Relaxed structures: CdO

In CdO, every Cd atom was replaced by Zn, Hg or Pb. Each began in the structure of CdO, and the atoms and the lattice relaxed within its symmetry.

CdO (Pm-3m), unstable to distortion according to a learned potential, relaxed in r2SCAN (VASP):
{"group": "Pm-3m", "cell": {"a": 2.9}, "sites": [["Cd", "1a", 0, 0, 0], ["O", "1b", 0.5, 0.5, 0.5]]}

CdO (Pm-3m), unstable to distortion according to a learned potential, relaxed in PBEsol (Quantum ESPRESSO):
{"group": "Pm-3m", "cell": {"a": 2.888}, "sites": [["Cd", "1a", 0, 0, 0], ["O", "1b", 0.5, 0.5, 0.5]]}

CdO (Pm-3m), unstable to distortion according to a learned potential, relaxed in optPBE-vdW (VASP):
{"group": "Pm-3m", "cell": {"a": 2.946}, "sites": [["Cd", "1a", 0, 0, 0], ["O", "1b", 0.5, 0.5, 0.5]]}

CdO (Pm-3m), unstable to distortion according to a learned potential, relaxed in WC (GPAW):
{"group": "Pm-3m", "cell": {"a": 2.882}, "sites": [["Cd", "1a", 0, 0, 0], ["O", "1b", 0.5, 0.5, 0.5]]}

ZnO (Pm-3m), unstable to distortion according to a learned potential, relaxed in optPBE-vdW (VASP):
{"group": "Pm-3m", "cell": {"a": 2.699}, "sites": [["O", "1b", 0.5, 0.5, 0.5], ["Zn", "1a", 0, 0, 0]]}

ZnO (Pm-3m), unstable to distortion according to a learned potential, relaxed in WC (GPAW):
{"group": "Pm-3m", "cell": {"a": 2.646}, "sites": [["O", "1b", 0.5, 0.5, 0.5], ["Zn", "1a", 0, 0, 0]]}

HgO (Pm-3m), unstable to distortion according to a learned potential, relaxed in r2SCAN (VASP):
{"group": "Pm-3m", "cell": {"a": 2.991}, "sites": [["Hg", "1a", 0, 0, 0], ["O", "1b", 0.5, 0.5, 0.5]]}

HgO (Pm-3m), unstable to distortion according to a learned potential, relaxed in PBEsol (Quantum ESPRESSO):
{"group": "Pm-3m", "cell": {"a": 2.968}, "sites": [["Hg", "1a", 0, 0, 0], ["O", "1b", 0.5, 0.5, 0.5]]}

HgO (Pm-3m), unstable to distortion according to a learned potential, relaxed in optPBE-vdW (VASP):
{"group": "Pm-3m", "cell": {"a": 3.039}, "sites": [["Hg", "1a", 0, 0, 0], ["O", "1b", 0.5, 0.5, 0.5]]}

HgO (Pm-3m), unstable to distortion according to a learned potential, relaxed in WC (GPAW):
{"group": "Pm-3m", "cell": {"a": 2.974}, "sites": [["Hg", "1a", 0, 0, 0], ["O", "1b", 0.5, 0.5, 0.5]]}

PbO (Pm-3m), unstable to distortion according to a learned potential, relaxed in optPBE-vdW (VASP):
{"group": "Pm-3m", "cell": {"a": 3.222}, "sites": [["O", "1b", 0.5, 0.5, 0.5], ["Pb", "1a", 0, 0, 0]]}

PbO (Pm-3m), unstable to distortion according to a learned potential, relaxed in WC (GPAW):
{"group": "Pm-3m", "cell": {"a": 3.157}, "sites": [["O", "1b", 0.5, 0.5, 0.5], ["Pb", "1a", 0, 0, 0]]}

HgO (Pm-3m), held on the lattice of CdO, relaxed in r2SCAN (VASP):
{"group": "Pm-3m", "cell": {"a": 2.9}, "sites": [["Hg", "1a", 0, 0, 0], ["O", "1b", 0.5, 0.5, 0.5]]}

HgO (Pm-3m), held on the lattice of CdO, relaxed in PBEsol (Quantum ESPRESSO):
{"group": "Pm-3m", "cell": {"a": 2.888}, "sites": [["Hg", "1a", 0, 0, 0], ["O", "1b", 0.5, 0.5, 0.5]]}

HgO (Pm-3m), held on the lattice of CdO, relaxed in optPBE-vdW (VASP):
{"group": "Pm-3m", "cell": {"a": 2.946}, "sites": [["Hg", "1a", 0, 0, 0], ["O", "1b", 0.5, 0.5, 0.5]]}

HgO (Pm-3m), held on the lattice of CdO, relaxed in WC (GPAW):
{"group": "Pm-3m", "cell": {"a": 2.882}, "sites": [["Hg", "1a", 0, 0, 0], ["O", "1b", 0.5, 0.5, 0.5]]}
